Relaxed structures from a DFT study of these cases:
- a single Ru adatom on bare α-Al2O3(0001)
- a 2-atom Ru cluster on bare α-Al2O3(0001)
- a 3-atom Ru cluster on bare α-Al2O3(0001)
- a 4-atom Ru cluster on bare α-Al2O3(0001)
- a 5-atom Ru cluster on bare α-Al2O3(0001)
- a 6-atom Ru cluster on bare α-Al2O3(0001)

They can include metastable forms and reference structures, such as a clean host or a free molecule. Learned potentials proposed many of the starting structures, and made any amorphous part.

A slab (Al56O84Ru6, net moment 6 μB), relaxed in PBEsol with the first 35 atoms held:
146
Lattice="12.5758 0 0 -6.2879 10.891 0 0 0 25.3" pbc="T T F"
Al 0.001 0 2
Al 8.085 1.556 2
Al 3.594 3.112 2
Al -0.897 4.668 2
Al 7.187 6.224 2
Al 2.696 7.78 2
Al -1.796 9.336 2
O 11.002 0.59 2.137
O 1.299 1.069 2.137
O 3.871 1.453 2.137
O 6.511 2.146 2.137
O 9.383 2.625 2.137
O -0.621 3.009 2.137
O 2.019 3.702 2.137
O 4.892 4.181 2.137
O 7.464 4.565 2.137
O -2.472 5.258 2.137
O 0.401 5.737 2.137
O 2.972 6.121 2.137
O 5.612 6.814 2.137
O -4.091 7.293 2.137
O -1.519 7.677 2.137
O 1.121 8.369 2.137
O 3.994 8.848 2.137
O 6.565 9.233 2.137
O -3.37 9.925 2.137
O -0.498 10.404 2.137
O 2.074 10.789 2.137
Al 5.39 1.038 3.002
Al 0.899 2.593 3.002
Al 8.984 4.149 3.002
Al 4.492 5.705 3.002
Al 0.001 7.261 3.002
Al -4.49 8.817 3.002
Al 3.594 10.373 3.002
Al 2.694 0.52 3.289
Al 10.778 2.075 3.293
Al 6.293 3.634 3.296
Al 1.797 5.189 3.295
Al -2.697 6.742 3.297
Al 5.391 8.296 3.294
Al 0.902 9.852 3.299
O 4.288 0.062 4.296
O 6.79 0.556 4.301
O 9.596 0.935 4.294
O -0.213 1.629 4.271
O 2.312 2.117 4.289
O 5.105 2.491 4.289
O 7.864 3.162 4.308
O 10.378 3.673 4.293
O 0.617 4.053 4.292
O 3.379 4.738 4.283
O 5.897 5.222 4.289
O 8.697 5.591 4.288
O -1.12 6.296 4.301
O 1.396 6.791 4.296
O 4.206 7.153 4.287
O 6.97 7.837 4.287
O -3.092 8.331 4.288
O -0.292 8.733 4.319
O 2.474 9.4 4.295
O 4.988 9.892 4.275
O -4.767 10.266 4.272
Al 0.003 0 5.129
Al 8.094 1.538 5.214
Al 3.595 3.135 5.183
Al -0.9 4.674 5.191
Al 7.191 6.217 5.193
Al 2.7 7.78 5.193
Al -1.824 9.326 5.201
Al 5.4 1.048 5.542
Al 0.904 2.611 5.612
Al 8.979 4.152 5.598
Al 4.494 5.707 5.597
Al -0.002 7.273 5.613
Al -4.499 8.796 5.624
Al 3.596 10.361 5.629
O 1.113 0.966 6.433
O 6.554 9.448 6.442
O 8.387 0.118 6.51
O 11.2 0.496 6.453
O 3.907 1.639 6.501
O 6.657 2.005 6.54
O 9.203 2.524 6.516
O -0.625 3.231 6.461
O 2.223 3.584 6.484
O 4.713 4.091 6.489
O 7.481 4.756 6.511
O -2.315 5.13 6.536
O 0.213 5.649 6.5
O 2.986 6.322 6.502
O 5.789 6.692 6.49
O 8.303 7.169 6.473
O -1.512 7.911 6.521
O 1.287 8.271 6.516
O 3.817 8.731 6.478
O -3.179 9.82 6.458
O -0.698 10.423 6.635
Al 2.669 0.51 7.375
Al 10.795 2.075 7.398
Al 6.303 3.631 7.53
Al 1.803 5.176 7.505
Al -2.722 6.767 7.539
Al 5.407 8.287 7.465
Al 0.936 9.852 7.567
Al 6.294 10.878 7.675
Al 3.602 3.121 7.781
Al -0.877 4.655 7.792
Al 7.199 6.252 7.795
Al 2.715 7.792 7.79
Al 8.154 1.513 7.851
Al -1.862 9.325 7.851
Al 5.425 0.999 8.311
O -0.323 1.593 8.548
O 2.449 1.981 8.613
O 5.123 2.667 8.61
O 0.646 4.238 8.625
O 6.792 7.787 8.611
O 5.161 9.789 8.591
O -4.757 10.472 8.55
O 4.028 0.014 8.698
O 7.005 0.436 8.689
O 9.722 1.087 8.704
O 7.718 3.06 8.661
O -1.983 3.505 8.687
Al 9.009 4.154 8.715
O 3.194 4.622 8.676
O 6.085 5.115 8.662
O 8.706 5.818 8.682
O -1.307 6.187 8.662
O 1.592 6.667 8.653
O 4.235 7.377 8.662
O -3.01 8.247 8.666
O -0.302 8.928 8.681
O 2.315 9.298 8.671
Al 4.5 5.704 8.766
Al 0.006 7.26 8.756
Al 0.965 2.675 9.265
Al -4.561 8.833 9.265
Al 3.575 10.295 9.28
Ru 2.389 0.603 10.415
Ru 11.492 1.356 10.379
Ru 5.585 10.071 10.734
Ru -4.269 9.613 11.647
Ru 0.802 1.779 11.681
Ru -5.967 10.646 12.751

A slab (Al56O84Ru6, net moment 6 μB), relaxed in rev-vdW-DF2 with the first 35 atoms held:
146
Lattice="12.5758 0 0 -6.2879 10.891 0 0 0 25.3" pbc="T T F"
Al 0.001 0 2
Al 8.085 1.556 2
Al 3.594 3.112 2
Al -0.897 4.668 2
Al 7.187 6.224 2
Al 2.696 7.78 2
Al -1.796 9.336 2
O 11.002 0.59 2.137
O 1.299 1.069 2.137
O 3.871 1.453 2.137
O 6.511 2.146 2.137
O 9.383 2.625 2.137
O -0.621 3.009 2.137
O 2.019 3.702 2.137
O 4.892 4.181 2.137
O 7.464 4.565 2.137
O -2.472 5.258 2.137
O 0.401 5.737 2.137
O 2.972 6.121 2.137
O 5.612 6.814 2.137
O -4.091 7.293 2.137
O -1.519 7.677 2.137
O 1.121 8.369 2.137
O 3.994 8.848 2.137
O 6.565 9.233 2.137
O -3.37 9.925 2.137
O -0.498 10.404 2.137
O 2.074 10.789 2.137
Al 5.39 1.038 3.002
Al 0.899 2.593 3.002
Al 8.984 4.149 3.002
Al 4.492 5.705 3.002
Al 0.001 7.261 3.002
Al -4.49 8.817 3.002
Al 3.594 10.373 3.002
Al 2.697 0.519 3.298
Al 10.778 2.075 3.3
Al 6.291 3.632 3.304
Al 1.797 5.188 3.302
Al -2.696 6.744 3.305
Al 5.391 8.295 3.301
Al 0.9 9.852 3.306
O 4.283 0.065 4.303
O 6.79 0.555 4.309
O 9.594 0.936 4.303
O -0.217 1.627 4.282
O 2.306 2.117 4.296
O 5.109 2.491 4.302
O 7.868 3.169 4.309
O 10.381 3.673 4.303
O 0.615 4.052 4.301
O 3.379 4.733 4.296
O 5.897 5.223 4.301
O 8.698 5.596 4.299
O -1.12 6.29 4.308
O 1.399 6.784 4.303
O 4.205 7.153 4.296
O 6.97 7.839 4.297
O -3.088 8.336 4.302
O -0.288 8.721 4.315
O 2.474 9.399 4.304
O 4.989 9.891 4.285
O -4.77 10.269 4.285
Al 0.001 -0.001 5.142
Al 8.085 1.548 5.209
Al 3.596 3.121 5.188
Al -0.9 4.673 5.202
Al 7.19 6.221 5.204
Al 2.697 7.777 5.201
Al -1.803 9.335 5.209
Al 5.403 1.04 5.609
Al 0.902 2.613 5.624
Al 8.981 4.156 5.615
Al 4.494 5.704 5.615
Al -0.005 7.265 5.627
Al -4.492 8.8 5.636
Al 3.59 10.361 5.639
O 8.374 0.115 6.524
O 11.194 0.493 6.475
O 1.109 0.971 6.46
O 3.885 1.653 6.51
O 6.687 2.026 6.536
O 9.207 2.526 6.527
O -0.628 3.226 6.485
O 2.215 3.589 6.504
O 4.718 4.082 6.513
O 7.479 4.762 6.526
O 0.214 5.641 6.516
O 2.983 6.319 6.522
O 5.787 6.697 6.509
O 8.303 7.173 6.496
O -1.519 7.891 6.535
O 1.288 8.264 6.522
O 3.817 8.733 6.498
O 6.557 9.448 6.469
O -3.181 9.829 6.486
O -2.31 5.134 6.553
O -0.694 10.345 6.582
Al 2.672 0.519 7.388
Al 10.788 2.073 7.413
Al 6.306 3.631 7.524
Al 1.797 5.178 7.52
Al 5.404 8.289 7.486
Al 0.911 9.848 7.542
Al -2.718 6.764 7.551
Al 6.294 10.878 7.7
Al 8.134 1.525 7.834
Al 3.597 3.118 7.786
Al -0.882 4.657 7.813
Al 7.195 6.254 7.815
Al 2.707 7.791 7.805
Al -1.848 9.326 7.84
O -0.33 1.589 8.587
O 2.453 1.982 8.649
O 6.793 7.791 8.644
O 5.149 9.798 8.624
O -4.755 10.473 8.587
O 7.006 0.438 8.724
O 9.697 1.089 8.711
O 5.113 2.693 8.674
O 7.71 3.058 8.693
O -1.991 3.51 8.723
O 0.641 4.235 8.654
O 3.195 4.621 8.698
O 6.079 5.117 8.685
O 8.703 5.813 8.71
O -1.304 6.186 8.697
O 1.581 6.671 8.681
O 4.227 7.374 8.692
O -2.998 8.253 8.683
O -0.305 8.931 8.708
O 2.296 9.303 8.675
Al 5.418 1.029 8.764
Al 9 4.15 8.826
O -2.248 10.89 8.752
Al 4.496 5.705 8.85
Al 0.001 7.265 8.853
Al 0.961 2.673 9.291
Al -4.546 8.829 9.289
Al 3.549 10.303 9.285
Ru 11.457 1.387 10.429
Ru 2.384 0.619 10.481
Ru 5.541 10.081 10.782
Ru -4.261 9.605 11.703
Ru 0.774 1.8 11.751
Ru -5.991 10.632 12.813
